Relaxed structures: I4/mmm Pt2Si(112) on Cmcm ZrSi2(021)

4 cells of Pt2Si(112) on 3 of ZrSi2(021), with [02-1] along [31-2]; the film is strained by +1.3% and −0.8% in the plane and −0.2% along its normal. The learned potential PET-MAD placed the film on the substrate, for up to three pairs of terminations. DFT then relaxed up to 6 Å on each side of the interface, with the rest of the substrate held and the rest of the film rigid, and the same atoms of each slab alone.

The interface (48 Pt, 72 Si and 24 Zr atoms), relaxed in r2SCAN+rVV10:
144
Lattice="5.523 8.2624 0 -5.523 8.2624 0 0 0 38.4" pbc="T T F"
Si -1.838 4.925 7.292
Si 1.844 4.925 7.292
Si 0.003 13.188 7.292
Si -3.679 9.341 7.765
Si 0.003 9.341 7.765
Si 3.685 9.341 7.765
Zr -3.68 6.698 8.367
Zr 0.002 6.698 8.367
Zr 3.685 6.698 8.367
Zr 0 3.138 8.526
Zr -1.842 11.4 8.526
Zr 1.84 11.4 8.526
Si 0.003 0.389 9.232
Si -1.838 8.651 9.232
Si 1.844 8.651 9.232
Si -1.84 5.122 9.615
Si 1.842 5.122 9.615
Si 0.001 13.384 9.615
Si -1.842 2.916 10.542
Si 1.84 2.916 10.542
Si -0.001 11.178 10.542
Si -3.682 7.768 10.967
Si 0 7.768 10.967
Si 3.682 7.768 10.967
Zr 0 5.053 11.629
Zr -1.841 13.316 11.629
Zr 1.841 13.316 11.629
Zr -0.001 1.437 11.894
Zr -1.842 9.699 11.894
Zr 1.84 9.699 11.894
Si -1.841 6.973 12.565
Si 1.841 6.973 12.565
Si 0 15.236 12.565
Si -1.841 3.534 12.907
Si 1.841 3.534 12.907
Si 0 11.796 12.907
Si -3.682 9.602 13.865
Si 0 9.602 13.865
Si 3.682 9.602 13.865
Si -3.682 6.163 14.207
Si 0 6.163 14.207
Si 3.682 6.163 14.207
Zr 0.016 3.419 14.883
Zr -1.856 11.682 14.883
Zr 1.842 11.721 14.896
Zr -1.854 8.077 15.189
Zr 1.841 8.097 15.151
Zr 0.014 16.34 15.188
Si -1.794 5.37 15.844
Si 1.842 5.351 15.811
Si -0.045 13.633 15.843
Si -3.681 10.142 16.248
Si -0.037 10.21 16.174
Si 3.721 10.21 16.174
Si 0.045 8.06 17.153
Si 3.64 8.06 17.152
Si -3.681 7.944 17.259
Si 0.058 4.489 17.494
Si -1.896 12.751 17.494
Si 1.843 12.946 17.499
Zr 1.843 10.176 18.025
Zr -0.006 1.743 18.261
Zr -1.833 10.005 18.261
Zr 1.843 6.401 18.374
Zr -1.648 6.497 18.461
Zr -0.19 14.759 18.461
Si -1.851 3.846 18.874
Si 0.013 12.108 18.874
Si 1.843 3.747 19.163
Si 0.372 8.515 19.462
Si 3.315 8.515 19.461
Si -3.68 8.215 19.617
Pt 0.466 10.673 20.722
Pt 3.225 10.672 20.721
Pt 0.45 2.932 21.044
Si -1.072 4.834 20.963
Pt 0.433 6.725 20.967
Pt 3.258 6.725 20.966
Pt -2.283 11.196 21.042
Si -0.76 13.097 20.963
Si -1.299 9.018 21.084
Si 4.988 9.016 21.083
Pt -2.327 6.921 21.249
Pt 0.495 15.183 21.249
Si 1.847 10.963 22.827
Pt -2.311 4.735 23.032
Si 1.846 6.924 22.985
Pt 0.444 8.945 22.997
Pt 3.249 8.945 22.997
Pt 0.481 12.997 23.032
Si 1.847 2.855 23.078
Pt 0.453 4.883 23.08
Pt 3.24 4.883 23.08
Pt 0.501 0.772 23.205
Si -3.677 6.807 23.235
Pt -2.332 9.035 23.206
Pt 0.485 11.075 25.043
Pt 3.21 11.075 25.043
Pt 0.453 2.866 25.099
Si -0.944 4.891 25.066
Pt -2.269 6.972 25.137
Pt 0.469 6.968 25.059
Pt 3.225 6.968 25.059
Si -0.86 9.047 25.088
Si 4.554 9.047 25.088
Pt -2.282 11.129 25.099
Si -0.885 13.153 25.066
Pt 0.439 15.235 25.137
Pt 0.471 0.818 27.094
Si 1.847 2.881 27.099
Pt -2.3 4.949 27.093
Pt 0.471 4.949 27.094
Pt 3.223 4.949 27.093
Si -3.676 7.012 27.099
Si 1.847 7.012 27.099
Pt -2.3 9.08 27.093
Pt 0.471 9.08 27.094
Pt 3.223 9.08 27.093
Si 1.847 11.143 27.099
Pt 0.471 13.211 27.094
Pt 0.456 2.941 29.083
Si -0.913 5 29.137
Pt -2.286 7.071 29.083
Pt 0.456 7.072 29.083
Pt 3.237 7.071 29.083
Si -0.913 9.132 29.137
Si 4.61 9.132 29.137
Pt -2.286 11.203 29.083
Pt 0.456 11.204 29.083
Pt 3.237 11.203 29.083
Si -0.913 13.263 29.137
Pt 0.456 15.335 29.083
Pt 0.507 0.901 31.023
Pt -2.325 5.03 31.025
Pt 0.507 5.032 31.023
Pt 3.198 5.03 31.025
Pt -2.325 9.161 31.025
Pt 0.507 9.164 31.023
Pt 3.198 9.161 31.025
Pt 0.507 13.295 31.023
Si 1.851 2.96 31.143
Si -3.672 7.091 31.143
Si 1.851 7.091 31.143
Si 1.851 11.223 31.143

The strained slab of I4/mmm Pt2Si(112) alone (48 Pt and 24 Si atoms), relaxed in r2SCAN+rVV10:
72
Lattice="5.523 8.2624 0 -5.523 8.2624 0 0 0 24" pbc="T T F"
Si -0.908 4.908 6.94
Si -0.908 9.039 6.94
Si 4.615 9.039 6.94
Si -0.908 13.17 6.94
Pt 0.423 2.843 7.075
Pt -2.239 6.974 7.075
Pt 0.423 6.974 7.075
Pt 3.284 6.974 7.075
Pt -2.24 11.105 7.075
Pt 0.424 11.106 7.075
Pt 3.284 11.106 7.075
Pt 0.423 15.237 7.075
Pt 0.484 0.789 9.008
Si 1.853 2.856 8.961
Pt -2.301 4.92 9.008
Pt 0.484 4.92 9.008
Pt 3.222 4.92 9.008
Si -3.67 6.987 8.961
Si 1.853 6.987 8.961
Pt -2.301 9.052 9.008
Pt 0.484 9.052 9.008
Pt 3.222 9.052 9.008
Si 1.853 11.118 8.961
Pt 0.484 13.183 9.008
Pt 0.469 2.874 11.001
Si -0.909 4.941 10.979
Pt -2.286 7.006 11.001
Pt 0.469 7.006 11.001
Pt 3.237 7.006 11.001
Si -0.909 9.072 10.979
Si 4.614 9.072 10.979
Pt -2.286 11.137 11.001
Pt 0.469 11.137 11.001
Pt 3.237 11.137 11.001
Si -0.909 13.203 10.979
Pt 0.469 15.268 11.001
Pt 0.476 0.832 13.003
Si 1.853 2.894 13.008
Pt -2.295 4.963 13.003
Pt 0.476 4.963 13.003
Pt 3.228 4.963 13.003
Si -3.671 7.026 13.008
Si 1.853 7.026 13.008
Pt -2.295 9.094 13.003
Pt 0.476 9.094 13.003
Pt 3.228 9.094 13.003
Si 1.853 11.157 13.008
Pt 0.476 13.225 13.003
Pt 0.461 2.955 14.993
Si -0.908 5.014 15.046
Pt -2.28 7.085 14.992
Pt 0.461 7.087 14.993
Pt 3.243 7.085 14.992
Si -0.908 9.146 15.046
Si 4.615 9.146 15.046
Pt -2.28 11.217 14.992
Pt 0.461 11.218 14.993
Pt 3.243 11.217 14.992
Si -0.908 13.277 15.046
Pt 0.461 15.349 14.993
Pt 0.513 0.915 16.933
Pt -2.32 5.044 16.935
Pt 0.513 5.046 16.933
Pt 3.203 5.044 16.935
Pt -2.32 9.175 16.935
Pt 0.513 9.178 16.933
Pt 3.203 9.175 16.935
Pt 0.513 13.309 16.933
Si 1.856 2.974 17.052
Si -3.667 7.105 17.052
Si 1.856 7.105 17.052
Si 1.856 11.237 17.052
